Relaxed structures from a DFT study of a Si dangling bond (backed by three N) near the interface of Si3N4 on the polar faces of GaN

They can include metastable forms and reference structures, such as a clean host or a free molecule. Learned potentials proposed many of the starting structures, and made any amorphous part.

A reaction's end (Ga75H24N147Si50), relaxed in r2SCAN:
296
Lattice="11.4786 0 0 -0.4415 11.4701 0 -0.2932 -0.2245 23.9293" pbc="T T T"
H 7.253 10.302 0.023
N 10.164 1.232 0.451
N 0.041 6.63 0.555
N 9.193 4.405 0.699
N 1.69 0.431 0.844
N 6.999 1.967 0.802
N 3.847 2.711 0.848
N 0.768 3.564 0.85
N 6.133 4.98 0.776
N 2.173 8.856 0.833
N 10.543 9.635 0.786
N 4.31 11.089 0.781
N 3.063 5.775 0.871
N 8.308 7.354 0.931
N 5.269 8.078 0.896
N 7.422 10.404 1.013
Ga 8.743 2.499 1.258
Ga 9.236 10.971 1.319
Ga 6.534 0.273 1.448
Ga 0.408 1.677 1.366
Ga 5.698 3.17 1.418
Ga 10.959 4.876 1.429
Ga 4.756 6.263 1.421
Ga 1.791 7.03 1.372
Ga 10.139 7.84 1.351
Ga 0.845 10.181 1.385
Ga 3.378 0.897 1.457
Ga 2.59 4.084 1.47
Ga 7.85 5.56 1.466
Ga 3.922 9.338 1.492
Ga 7.003 8.616 1.56
N 0.358 1.741 3.341
N 8.799 2.506 3.274
N 10.971 4.833 3.347
N 10.108 7.847 3.313
N 9.223 10.939 3.299
N 6.536 0.198 3.402
N 3.477 0.948 3.407
N 5.657 3.261 3.375
N 2.574 4.002 3.412
N 7.878 5.55 3.385
N 4.818 6.318 3.39
N 1.696 7.09 3.356
N 3.913 9.365 3.412
N 0.817 10.123 3.361
N 7.005 8.614 3.464
Ga 1.684 0.45 3.988
Ga 10.094 1.237 3.994
Ga 7.016 1.996 3.963
Ga 3.904 2.734 4.03
Ga 0.806 3.509 4.001
Ga 9.213 4.268 3.986
Ga 6.105 5.031 4.024
Ga 3.027 5.807 3.986
Ga -0.049 6.604 4.019
Ga 8.354 7.336 4.019
Ga 2.125 8.864 4.021
Ga 10.533 9.648 3.976
Ga 7.459 10.429 4.007
Ga 5.232 8.085 4.059
Ga 4.347 11.158 4.056
N 7.008 1.989 5.933
N 9.215 4.277 5.936
N 3.023 5.807 5.949
N 10.528 9.649 5.935
N 1.687 0.458 5.96
N 10.092 1.225 5.957
N 3.903 2.744 5.979
N 0.809 3.512 5.955
N 6.116 5.034 5.965
N -0.066 6.585 5.965
N 8.343 7.346 5.959
N 5.228 8.098 5.992
N 2.131 8.878 5.969
N 7.455 10.416 5.959
N 4.344 11.161 5.999
Ga 6.561 0.211 6.599
Ga 3.446 0.966 6.619
Ga 0.379 1.732 6.622
Ga 8.763 2.495 6.588
Ga 5.674 3.245 6.593
Ga 2.577 4.025 6.599
Ga 10.979 4.791 6.591
Ga 7.885 5.555 6.566
Ga 4.785 6.302 6.6
Ga 1.713 7.088 6.592
Ga 10.103 7.881 6.601
Ga 7.005 8.627 6.577
Ga 3.895 9.373 6.611
Ga 0.808 10.153 6.619
Ga 9.216 10.913 6.61
N 8.757 2.501 8.54
N 5.666 3.24 8.544
N 10.99 4.794 8.543
N 7.879 5.568 8.503
N 4.788 6.291 8.546
N 1.716 7.092 8.533
N 10.106 7.908 8.55
N 6.996 8.63 8.521
N 3.891 9.36 8.55
N 6.547 0.199 8.56
N 3.443 0.969 8.572
N 0.386 1.729 8.594
N 2.575 4.022 8.556
N 0.814 10.151 8.589
N 9.213 10.912 8.57
Ga 9.203 4.304 9.131
Ga -0.055 6.606 9.135
Ga 8.333 7.357 9.123
Ga 5.233 8.086 9.138
Ga 10.084 1.231 9.195
Ga 6.992 1.983 9.19
Ga 3.895 2.752 9.211
Ga 0.83 3.515 9.235
Ga 6.127 5.021 9.158
Ga 3.011 5.804 9.194
Ga 2.131 8.863 9.219
Ga 7.442 10.401 9.187
Ga 4.316 11.145 9.172
Ga 1.704 0.445 9.278
Ga 10.544 9.683 9.283
N 8.343 7.378 11.038
N 10.058 1.248 11.135
N 9.196 4.345 11.056
N 6.138 4.989 11.11
N 3.001 5.806 11.139
N -0.061 6.643 11.053
N 5.244 8.052 11.074
N 4.274 11.1 11.106
N 6.991 1.968 11.159
N 3.89 2.758 11.163
N 0.822 3.527 11.23
N 2.142 8.838 11.175
N 7.426 10.399 11.156
N 1.712 0.43 11.258
N 10.55 9.746 11.316
Ga 10.964 4.874 11.644
Ga 6.471 0.161 11.711
Ga 8.771 2.57 11.703
Ga 7.868 5.625 11.722
Ga 4.793 6.257 11.698
Ga 10.089 7.901 11.733
Ga 6.998 8.591 11.7
Ga 3.928 9.29 11.741
Ga 0.347 1.712 11.847
Ga 5.658 3.22 11.771
Ga 1.672 7.056 11.813
Ga 3.483 0.967 11.859
Ga 2.595 4.053 11.905
Ga 9.124 11.004 11.865
Ga 0.924 10.109 12.007
H 3.74 1.115 13.438
H 0.206 1.504 13.383
N 6.093 -0.001 13.542
N 8.958 2.956 13.558
N 10.813 5.209 13.572
N 8.087 5.772 13.642
N 5.002 6.111 13.598
N 9.994 7.824 13.632
N 6.983 8.282 13.59
N 1.4 7.134 13.734
N 4.052 8.695 13.727
N 2.928 4.278 13.778
N 9.026 -0.008 13.929
N 5.551 3.138 13.854
H -0.003 4.537 13.996
N 1.554 9.819 13.954
H 6.519 3.394 14.079
Si 9.181 4.581 14.074
H 4.257 9.632 14.112
Si 8.399 7.418 14.152
Si 5.484 7.627 14.18
Si 4.52 4.659 14.338
Si -0.216 6.844 14.268
H 0.442 2.621 14.444
Si 2.379 8.345 14.471
H 9.318 10.957 14.479
Si 5.592 1.331 14.572
Si 6.954 11.18 14.608
Si 8.842 1.71 14.709
N 0.548 3.372 15.13
Si 2.157 3.897 15.245
N 7.256 1.375 15.264
Si 0.878 10.584 15.256
N 1.502 0.789 15.512
N 9.304 4.367 15.735
N 10.654 10.626 15.691
N 3.337 2.723 15.831
N 4.649 0.458 15.902
N 10.09 1.828 15.924
N 5.679 7.676 15.888
N 8.455 7.842 15.867
N 6.585 10.187 15.92
H 6.677 4.182 16.027
N -0.397 6.801 16.019
H 7.289 3.772 16.06
N 4.621 4.842 16.075
Si 10.647 3.442 16.184
N 2.796 8.045 16.152
Si -0.117 0.786 16.295
Si 3.003 1.161 16.277
H 9.105 5.123 16.374
N 1.904 5.249 16.361
Si 7.035 8.611 16.439
H 6.752 6.101 16.849
Si 9.798 7.582 16.914
Si 4.357 7.918 16.894
N 1.282 10.013 16.898
Si 5.266 10.865 16.92
Si 4.476 3.335 16.971
H 6.378 2.08 17.081
Si 3.368 5.4 17.195
Si 0.479 5.752 17.154
Si -0.366 10.182 17.31
N 4.245 9.57 17.526
N -0.381 4.186 17.634
Si 2.507 9.157 17.606
N 5.642 2.367 17.73
N 6.694 5.969 17.845
N 2.583 1.342 17.929
N -0.14 0.299 18.016
H 6.029 5.241 18.036
N 10.297 8.908 17.958
N 9.435 6.421 18.115
N 3.957 6.708 18.1
N 7.111 8.798 18.143
N 6.848 0.131 18.177
N 3.446 4.004 18.191
H 2.042 0.598 18.342
N 0.633 6.751 18.585
H 8.759 2.142 18.716
Si 2.663 2.715 18.946
Si 8.009 5.954 18.878
Si 7.373 10.371 18.892
N 9.68 2.191 19.143
Si 10.12 3.865 19.095
Si 5.892 1.273 19.157
N 2.114 8.85 19.345
Si 10.379 0.667 19.439
N 8.434 4.406 19.445
Si 10.61 6.516 19.394
N 8.983 10.669 19.525
Si 6.527 8.089 19.675
Si 10.116 9.292 19.663
Si 4.275 6.273 19.821
Si 1.627 7.263 19.947
N 4.982 -0.082 19.957
N 1.311 3.015 19.995
N 3.839 2.285 20.103
N 10.985 4.982 20.092
N 5.43 4.891 20.17
N 4.915 7.905 20.247
N 2.58 5.851 20.3
N 7.538 6.862 20.284
N 9.929 7.766 20.34
N 6.65 9.727 20.318
N 6.413 2.461 20.376
N 2.153 0.314 20.521
Si 7.151 4.004 20.482
Si 1.163 4.651 20.642
N -0.017 9.887 20.609
Si 1.729 10.057 20.594
Si 3.787 0.73 20.801
Si 4.905 3.363 20.759
Si 4.804 9.714 20.801
Si 1.14 1.585 21.079
H -0.376 10.694 21.136
N 11.002 0.922 21.16
Si 8.72 7.379 21.494
H 0.184 8.225 21.534
N 0.726 7.362 21.574
N 3.152 9.861 21.682
Si 7.275 10.086 21.915
N 8.369 0.284 22.15
N 7.368 4.287 22.209
N 0.798 4.824 22.348
N 8.24 8.759 22.34
N 4.522 3.627 22.419
N 9.565 6.02 22.378
N 5.544 10.133 22.407
H 7.567 0.82 22.501
N 4.091 0.931 22.477
Si 9.81 1.254 22.511
N 10.132 3.032 22.53
N 1.687 2.291 22.558
H 5.5 6.111 22.569
Si -0.144 6.232 22.662
Si 8.982 4.394 22.854
Si 5.787 4.715 22.958
Si 4.064 10.815 22.958
Si 3.439 2.395 23.057
Si 0.392 3.347 23.058
H 1.938 8.627 23.74
H 10.168 9.393 23.694
H 7.96 7.282 23.85
H 5.014 7.906 23.806

A reaction's end (Ga75H24N147Si50), relaxed in r2SCAN:
296
Lattice="11.4786 0 0 -0.4415 11.4701 0 -0.2932 -0.2245 23.9293" pbc="T T T"
H 7.272 10.288 0.017
N 10.169 1.22 0.449
N 0.055 6.617 0.557
N 9.2 4.393 0.702
N 1.696 0.421 0.84
N 7.005 1.958 0.801
N 3.855 2.702 0.836
N 0.776 3.554 0.838
N 6.134 4.969 0.777
N 2.18 8.846 0.828
N 10.549 9.623 0.784
N 4.318 11.078 0.768
N 3.07 5.766 0.867
N 8.314 7.342 0.93
N 5.276 8.067 0.892
N 7.429 10.394 1.009
Ga 8.75 2.488 1.253
Ga 10.147 7.827 1.345
Ga 9.243 10.959 1.315
Ga 6.54 0.261 1.437
Ga 3.387 0.886 1.444
Ga 0.413 1.668 1.357
Ga 5.702 3.158 1.414
Ga 10.968 4.865 1.424
Ga 4.761 6.254 1.418
Ga 1.799 7.021 1.369
Ga 0.851 10.17 1.376
Ga 2.596 4.073 1.461
Ga 7.855 5.548 1.462
Ga 3.929 9.33 1.484
Ga 7.01 8.607 1.554
N 0.363 1.732 3.335
N 8.804 2.495 3.272
N 10.977 4.823 3.344
N 10.114 7.836 3.31
N 9.228 10.928 3.297
N 6.541 0.187 3.395
N 3.482 0.938 3.397
N 5.662 3.251 3.372
N 2.579 3.992 3.405
N 7.882 5.54 3.382
N 4.822 6.309 3.387
N 1.702 7.081 3.354
N 3.917 9.356 3.405
N 0.822 10.113 3.355
N 7.01 8.604 3.46
Ga 1.689 0.44 3.977
Ga 10.099 1.227 3.987
Ga 7.021 1.985 3.955
Ga 3.908 2.723 4.023
Ga 0.811 3.499 3.994
Ga 9.219 4.258 3.979
Ga 6.109 5.021 4.018
Ga 3.032 5.797 3.979
Ga -0.044 6.594 4.013
Ga 8.359 7.327 4.012
Ga 2.13 8.855 4.015
Ga 10.539 9.637 3.969
Ga 7.463 10.419 4
Ga 4.352 11.148 4.048
Ga 5.236 8.076 4.052
N 7.011 1.979 5.928
N 9.219 4.268 5.932
N 3.026 5.797 5.945
N 10.533 9.64 5.931
N 1.691 0.449 5.953
N 10.097 1.216 5.953
N 3.905 2.735 5.974
N 0.813 3.502 5.951
N 6.119 5.025 5.96
N -0.062 6.576 5.961
N 8.347 7.337 5.954
N 5.23 8.089 5.987
N 2.134 8.869 5.964
N 7.458 10.407 5.954
N 4.347 11.152 5.993
Ga 6.563 0.201 6.591
Ga 3.448 0.957 6.612
Ga 0.383 1.722 6.615
Ga 8.767 2.485 6.579
Ga 5.677 3.236 6.585
Ga 2.58 4.016 6.592
Ga 10.983 4.781 6.584
Ga 7.888 5.546 6.558
Ga 4.787 6.293 6.593
Ga 1.716 7.08 6.586
Ga 10.106 7.871 6.594
Ga 7.007 8.618 6.569
Ga 3.898 9.364 6.604
Ga 0.813 10.144 6.613
Ga 9.219 10.903 6.602
N 8.759 2.492 8.534
N 5.667 3.232 8.538
N 10.992 4.786 8.538
N 7.88 5.56 8.497
N 4.788 6.284 8.541
N 1.719 7.085 8.528
N 10.109 7.9 8.545
N 6.997 8.621 8.514
N 3.892 9.351 8.545
N 6.548 0.189 8.554
N 3.444 0.961 8.568
N 0.389 1.719 8.59
N 2.577 4.014 8.552
N 0.818 10.143 8.587
N 9.215 10.903 8.565
Ga 9.205 4.296 9.122
Ga 6.128 5.013 9.148
Ga -0.052 6.598 9.127
Ga 8.335 7.349 9.114
Ga 5.234 8.078 9.132
Ga 10.085 1.222 9.187
Ga 6.993 1.974 9.178
Ga 3.897 2.744 9.203
Ga 0.832 3.506 9.226
Ga 3.013 5.797 9.189
Ga 2.135 8.854 9.218
Ga 7.443 10.391 9.178
Ga 4.317 11.136 9.164
Ga 1.707 0.436 9.276
Ga 10.546 9.674 9.275
N 9.196 4.337 11.049
N -0.059 6.634 11.047
N 8.342 7.373 11.03
N 10.057 1.238 11.129
N 6.988 1.958 11.148
N 6.137 4.983 11.102
N 3.002 5.799 11.136
N 5.242 8.044 11.07
N 7.425 10.389 11.148
N 4.271 11.09 11.1
N 3.891 2.752 11.159
N 0.82 3.518 11.222
N 2.144 8.829 11.177
N 1.716 0.424 11.263
N 10.552 9.739 11.31
Ga 10.965 4.867 11.632
Ga 6.471 0.152 11.697
Ga 8.768 2.56 11.688
Ga 7.866 5.621 11.708
Ga 4.793 6.251 11.695
Ga 10.091 7.893 11.722
Ga 6.994 8.582 11.696
Ga 3.931 9.28 11.746
Ga 3.489 0.961 11.849
Ga 0.345 1.705 11.842
Ga 5.661 3.216 11.759
Ga 1.672 7.047 11.813
Ga 2.591 4.045 11.896
Ga 9.123 10.993 11.854
Ga 0.925 10.099 12.007
H 3.791 1.128 13.439
H 0.196 1.507 13.378
N 6.079 -0.018 13.523
N 8.937 2.943 13.546
N 10.807 5.198 13.566
N 8.085 5.765 13.629
N 5 6.096 13.597
N 9.995 7.814 13.619
N 6.977 8.267 13.585
N 1.397 7.121 13.738
N 4.058 8.676 13.744
N 5.549 3.132 13.846
N 2.915 4.268 13.77
N 9.006 -0.019 13.923
H -0.009 4.527 13.988
Si 9.176 4.565 14.041
N 1.554 9.805 13.956
H 6.52 3.379 14.072
Si 8.401 7.415 14.141
H 4.262 9.614 14.124
Si 5.492 7.602 14.196
Si 4.514 4.639 14.32
Si -0.222 6.836 14.266
H 0.429 2.619 14.437
Si 5.552 1.311 14.542
Si 2.379 8.33 14.476
H 9.295 10.946 14.476
Si 6.93 11.173 14.596
Si 8.817 1.693 14.692
N 0.533 3.366 15.13
N 7.226 1.375 15.244
Si 2.143 3.89 15.239
Si 0.863 10.57 15.251
N 1.481 0.777 15.493
N 9.27 4.37 15.72
N 10.64 10.614 15.691
N 3.312 2.697 15.805
N 8.463 7.856 15.843
N 4.633 0.444 15.895
N 10.066 1.82 15.902
N 5.71 7.617 15.919
N 6.55 10.17 15.891
N -0.422 6.777 16.02
N 4.627 4.799 16.052
Si 10.623 3.425 16.173
H 9.366 5.25 16.216
N 2.797 8.027 16.157
Si -0.137 0.779 16.28
Si 2.982 1.137 16.263
N 1.907 5.236 16.371
Si 7.048 8.614 16.43
H 7.805 4.564 16.728
H 6.467 5.556 16.699
Si 4.453 3.293 16.939
Si 9.777 7.589 16.923
Si 4.366 7.906 16.894
N 1.279 10.009 16.892
Si 5.262 10.854 16.919
H 6.376 2.04 17.035
Si 3.387 5.371 17.19
Si 0.473 5.74 17.157
N 7.095 5.032 17.312
Si -0.37 10.187 17.316
N 4.244 9.555 17.518
N 11.06 4.186 17.616
Si 2.503 9.146 17.6
N 5.666 2.376 17.694
H 6.545 4.264 17.706
N 2.584 1.322 17.916
N -0.146 0.317 18.004
N 10.296 8.911 17.96
N 9.328 6.444 18.108
N 4.017 6.668 18.076
N 7.16 8.836 18.118
N 6.845 0.127 18.167
N 3.452 3.97 18.17
H 2.069 0.57 18.348
H 6.456 6.738 18.473
N 0.574 6.741 18.58
Si 7.827 5.957 18.803
Si 2.668 2.693 18.939
Si 7.376 10.372 18.898
N 9.656 2.198 19.134
Si 10.064 3.876 19.075
Si 5.892 1.267 19.15
H 8.645 2.16 19.189
N 2.105 8.827 19.328
Si 10.376 0.674 19.433
N 8.397 4.431 19.447
Si 10.527 6.501 19.375
N 8.989 10.679 19.53
Si 6.555 8.002 19.613
Si 10.115 9.292 19.67
Si 4.278 6.277 19.808
N 4.999 -0.095 19.948
Si 1.589 7.249 19.936
N 1.318 3.002 19.982
N 3.862 2.261 20.079
N 5.437 4.886 20.138
N 10.952 4.973 20.074
N 4.919 7.897 20.23
N 2.561 5.842 20.251
N 9.932 7.768 20.345
N 6.663 9.684 20.307
N 6.43 2.469 20.356
N 7.563 6.829 20.356
N 2.163 0.302 20.509
Si 7.148 4.033 20.503
Si 1.139 4.641 20.612
N -0.008 9.884 20.602
Si 1.739 10.042 20.586
Si 4.913 3.355 20.737
Si 3.8 0.706 20.794
Si 4.839 9.676 20.788
Si 1.146 1.572 21.071
H -0.362 10.693 21.129
N 11.01 0.912 21.159
Si 8.733 7.371 21.512
H 0.184 8.217 21.542
N 0.73 7.356 21.579
N 3.167 9.852 21.664
Si 7.291 10.063 21.899
N 8.374 0.278 22.136
N 7.369 4.279 22.226
N 0.799 4.81 22.325
N 4.528 3.618 22.398
N 9.582 6.01 22.393
N 8.277 8.767 22.36
N 5.559 10.115 22.4
H 7.571 0.807 22.494
N 4.102 0.92 22.468
Si 9.815 1.241 22.507
N 1.696 2.28 22.547
N 10.134 3.02 22.529
H 5.492 6.097 22.563
Si -0.135 6.22 22.66
Si 8.992 4.389 22.857
Si 4.078 10.799 22.942
Si 3.447 2.383 23.044
Si 0.398 3.336 23.045
Si 5.787 4.705 22.961
H 1.943 8.614 23.735
H 10.159 9.378 23.692
H 7.966 7.274 23.849
H 5.022 7.896 23.801

A reaction's end (Ga75H24N147Si50), relaxed in r2SCAN:
296
Lattice="11.4786 0 0 -0.4415 11.4701 0 -0.2932 -0.2245 23.9293" pbc="T T T"
H 7.255 10.293 0.018
N 10.166 1.223 0.446
N 0.043 6.621 0.55
N 9.194 4.396 0.694
N 1.692 0.423 0.839
N 7 1.958 0.797
N 3.849 2.703 0.843
N 0.77 3.555 0.845
N 6.135 4.971 0.771
N 2.175 8.847 0.828
N 10.545 9.626 0.781
N 4.312 11.081 0.776
N 3.065 5.767 0.866
N 8.31 7.346 0.926
N 5.271 8.069 0.891
N 7.424 10.396 1.008
Ga 8.745 2.49 1.253
Ga 10.141 7.831 1.346
Ga 9.238 10.963 1.314
Ga 6.536 0.265 1.443
Ga 0.409 1.668 1.361
Ga 5.699 3.161 1.413
Ga 10.96 4.867 1.424
Ga 4.758 6.254 1.416
Ga 1.793 7.021 1.367
Ga 0.847 10.172 1.38
Ga 3.38 0.889 1.452
Ga 2.592 4.076 1.465
Ga 7.852 5.551 1.461
Ga 3.924 9.33 1.487
Ga 7.005 8.607 1.555
N 0.36 1.733 3.336
N 8.801 2.497 3.269
N 10.973 4.825 3.342
N 10.11 7.839 3.308
N 9.225 10.93 3.294
N 6.538 0.189 3.397
N 3.479 0.939 3.402
N 5.659 3.252 3.37
N 2.576 3.994 3.407
N 7.879 5.542 3.38
N 4.82 6.309 3.385
N 1.698 7.082 3.351
N 3.914 9.356 3.407
N 0.819 10.114 3.356
N 7.007 8.605 3.459
Ga 1.686 0.441 3.983
Ga 10.095 1.229 3.989
Ga 7.018 1.988 3.958
Ga 3.906 2.725 4.025
Ga 0.808 3.501 3.996
Ga 9.215 4.26 3.981
Ga 6.106 5.022 4.019
Ga 3.029 5.799 3.981
Ga -0.047 6.596 4.014
Ga 8.356 7.328 4.013
Ga 2.126 8.855 4.016
Ga 10.535 9.639 3.971
Ga 7.46 10.42 4.002
Ga 5.234 8.076 4.054
Ga 4.349 11.149 4.051
N 7.01 1.98 5.928
N 9.217 4.268 5.931
N 3.024 5.798 5.944
N 10.53 9.641 5.93
N 1.689 0.45 5.955
N 10.094 1.217 5.952
N 3.905 2.736 5.974
N 0.811 3.503 5.95
N 6.117 5.026 5.959
N -0.064 6.577 5.96
N 8.345 7.337 5.954
N 5.229 8.089 5.987
N 2.133 8.869 5.964
N 7.456 10.408 5.954
N 4.346 11.152 5.994
Ga 6.562 0.202 6.594
Ga 3.448 0.958 6.614
Ga 0.381 1.724 6.617
Ga 8.765 2.486 6.583
Ga 5.676 3.237 6.588
Ga 2.579 4.017 6.594
Ga 10.981 4.782 6.586
Ga 7.886 5.546 6.561
Ga 4.787 6.293 6.595
Ga 1.715 7.08 6.587
Ga 10.104 7.872 6.596
Ga 7.007 8.618 6.572
Ga 3.897 9.364 6.606
Ga 0.81 10.144 6.614
Ga 9.218 10.905 6.605
N 8.759 2.492 8.535
N 5.668 3.232 8.539
N 10.992 4.785 8.538
N 7.88 5.56 8.498
N 4.79 6.283 8.541
N 1.718 7.084 8.528
N 10.108 7.9 8.545
N 6.998 8.622 8.516
N 3.892 9.351 8.545
N 6.549 0.19 8.555
N 3.445 0.96 8.567
N 0.388 1.721 8.589
N 2.577 4.013 8.551
N 0.816 10.142 8.584
N 9.215 10.904 8.565
Ga 9.205 4.296 9.126
Ga -0.054 6.598 9.13
Ga 8.335 7.348 9.117
Ga 5.235 8.078 9.133
Ga 10.085 1.223 9.19
Ga 6.994 1.974 9.185
Ga 3.897 2.744 9.206
Ga 0.832 3.507 9.23
Ga 6.129 5.012 9.153
Ga 3.013 5.795 9.189
Ga 2.133 8.854 9.214
Ga 7.444 10.392 9.182
Ga 4.318 11.137 9.167
Ga 1.706 0.436 9.274
Ga 10.546 9.674 9.278
N -0.06 6.634 11.047
N 8.345 7.37 11.033
N 10.06 1.239 11.13
N 9.198 4.337 11.051
N 6.14 4.98 11.105
N 3.003 5.798 11.134
N 5.246 8.043 11.069
N 4.276 11.091 11.101
N 6.993 1.959 11.154
N 3.891 2.75 11.158
N 0.824 3.518 11.225
N 2.143 8.829 11.17
N 7.428 10.391 11.151
N 1.714 0.421 11.253
N 10.552 9.737 11.311
Ga 10.966 4.865 11.639
Ga 6.473 0.153 11.706
Ga 8.773 2.562 11.698
Ga 7.87 5.617 11.717
Ga 4.795 6.248 11.693
Ga 10.091 7.892 11.728
Ga 7 8.583 11.694
Ga 3.93 9.281 11.735
Ga 0.349 1.703 11.842
Ga 5.66 3.212 11.766
Ga 1.674 7.047 11.808
Ga 3.484 0.958 11.854
Ga 2.597 4.044 11.9
Ga 9.126 10.995 11.859
Ga 0.926 10.1 12.002
H 3.741 1.106 13.434
H 0.209 1.494 13.378
N 6.095 -0.009 13.537
N 8.96 2.948 13.553
N 10.815 5.2 13.567
N 8.089 5.763 13.637
N 5.004 6.103 13.593
N 9.995 7.815 13.627
N 6.985 8.274 13.585
N 1.402 7.125 13.729
N 4.053 8.687 13.722
N 5.553 3.129 13.849
N 2.929 4.269 13.773
N 9.027 -0.016 13.924
N 1.556 9.811 13.949
H -0.002 4.529 13.99
H 6.521 3.384 14.074
Si 9.183 4.573 14.069
Si 8.401 7.41 14.147
H 4.259 9.623 14.106
Si 5.486 7.618 14.175
Si 4.522 4.65 14.332
Si -0.214 6.836 14.263
H 0.444 2.612 14.439
Si 2.381 8.336 14.466
H 9.319 10.949 14.474
Si 5.594 1.323 14.567
Si 6.956 11.172 14.603
Si 8.844 1.702 14.704
N 0.55 3.363 15.125
Si 2.158 3.889 15.239
N 7.258 1.367 15.259
Si 0.88 10.575 15.251
N 1.504 0.78 15.507
N 9.306 4.359 15.73
N 10.656 10.617 15.685
N 3.338 2.715 15.825
N 4.65 0.45 15.897
N 10.092 1.819 15.919
N 5.681 7.668 15.883
N 8.457 7.834 15.862
N 6.586 10.178 15.915
H 6.679 4.17 16.025
N -0.395 6.792 16.014
H 7.292 3.762 16.055
N 4.622 4.833 16.07
N 2.798 8.036 16.147
Si 10.649 3.434 16.179
Si -0.115 0.777 16.29
Si 3.005 1.153 16.272
H 9.106 5.114 16.369
N 1.905 5.24 16.356
Si 7.037 8.602 16.433
H 6.754 6.094 16.844
Si 9.8 7.573 16.909
Si 4.359 7.909 16.889
N 1.284 10.005 16.892
Si 5.268 10.856 16.915
Si 4.478 3.326 16.966
H 6.379 2.071 17.076
Si 0.481 5.743 17.149
Si 3.369 5.392 17.19
Si -0.364 10.174 17.305
N 4.247 9.562 17.52
N -0.379 4.178 17.629
Si 2.509 9.148 17.601
N 5.643 2.358 17.725
N 6.696 5.96 17.839
N 2.584 1.334 17.923
N -0.138 0.291 18.011
H 6.031 5.231 18.03
N 10.299 8.899 17.953
N 9.437 6.412 18.11
N 3.958 6.7 18.095
N 7.113 8.789 18.138
N 6.85 0.122 18.172
N 3.448 3.995 18.186
H 2.043 0.59 18.337
N 0.635 6.742 18.58
H 8.761 2.134 18.71
Si 2.665 2.707 18.941
Si 8.011 5.946 18.873
Si 7.374 10.363 18.887
N 9.681 2.182 19.137
Si 10.121 3.856 19.09
Si 5.894 1.264 19.152
N 2.116 8.841 19.34
Si 10.381 0.658 19.434
N 8.435 4.397 19.44
Si 10.612 6.507 19.389
N 8.985 10.66 19.52
Si 6.529 8.08 19.67
Si 10.117 9.284 19.658
Si 4.277 6.264 19.815
Si 1.629 7.254 19.942
N 4.984 -0.091 19.952
N 1.313 3.006 19.99
N 3.841 2.276 20.098
N 10.986 4.974 20.087
N 5.432 4.882 20.165
N 4.916 7.897 20.241
N 2.581 5.842 20.295
N 7.54 6.853 20.279
N 9.931 7.757 20.335
N 6.652 9.718 20.313
N 6.415 2.452 20.371
N 2.154 0.305 20.516
Si 7.153 3.996 20.477
Si 1.165 4.642 20.637
N -0.016 9.878 20.604
Si 1.731 10.048 20.589
Si 3.789 0.721 20.796
Si 4.907 3.354 20.754
Si 4.806 9.706 20.796
Si 1.142 1.576 21.074
H -0.375 10.685 21.131
N 11.004 0.914 21.154
Si 8.721 7.37 21.489
H 0.186 8.217 21.529
N 0.728 7.353 21.569
N 3.154 9.852 21.677
Si 7.277 10.077 21.91
N 8.371 0.275 22.145
N 7.37 4.278 22.204
N 0.799 4.815 22.343
N 8.242 8.751 22.335
N 4.524 3.618 22.414
N 9.567 6.012 22.372
N 5.546 10.124 22.402
H 7.569 0.811 22.497
N 4.092 0.922 22.471
Si 9.811 1.245 22.506
N 10.133 3.023 22.525
N 1.689 2.283 22.553
H 5.501 6.102 22.564
Si -0.143 6.223 22.657
Si 8.984 4.386 22.849
Si 5.789 4.707 22.953
Si 4.066 10.806 22.953
Si 3.441 2.386 23.052
Si 0.393 3.338 23.053
H 1.939 8.618 23.735
H 10.17 9.384 23.689
H 7.962 7.274 23.845
H 5.016 7.898 23.801
